Relaxed crystal structures

ThSbSe (P4/nmm), relaxed in rev-vdW-DF2:
{"group": "P4/nmm", "origin": 2, "cell": {"a": 4.268, "c": 8.746}, "sites": [["Th", "2c", 0.25, 0.25, 0.289], ["Sb", "2a", 0.75, 0.25, 0], ["Se", "2c", 0.25, 0.25, 0.6346]]}

Ni4Sb3Se5 (R3), relaxed in r2SCAN+rVV10:
{"group": "R3", "cell": {"a": 8.416, "c": 10.67}, "sites": [["Ni", "3a", 0, 0, 0], ["Ni", "9b", 0.0045, 0.5116, 0.9884], ["Sb", "9b", 0.0889, 0.413, 0.532], ["Se", "3a", 0, 0, 0.3554], ["Se", "3a", 0, 0, 0.6298], ["Se", "9b", 0.003, 0.7517, 0.1171]]}

NiSbSe (P213), relaxed in r2SCAN+rVV10:
{"group": "P2_13", "cell": {"a": 6.073}, "sites": [["Ni", "4a", 0.2583, 0.2583, 0.2583], ["Sb", "4a", 0.6202, 0.6202, 0.6202], ["Se", "4a", 0.874, 0.874, 0.874]]}

LiSb4Se7 (P-3m1), relaxed in r2SCAN+rVV10:
{"group": "P-3m1", "cell": {"a": 3.957, "c": 22.512}, "sites": [["Li", "1a", 0, 0, 0], ["Sb", "2d", "1/3", "2/3", 0.1476], ["Sb", "2d", "1/3", "2/3", 0.415], ["Se", "1b", 0, 0, 0.5], ["Se", "2c", 0, 0, 0.2189], ["Se", "2d", "1/3", "2/3", 0.6551], ["Se", "2d", "1/3", "2/3", 0.9313]]}
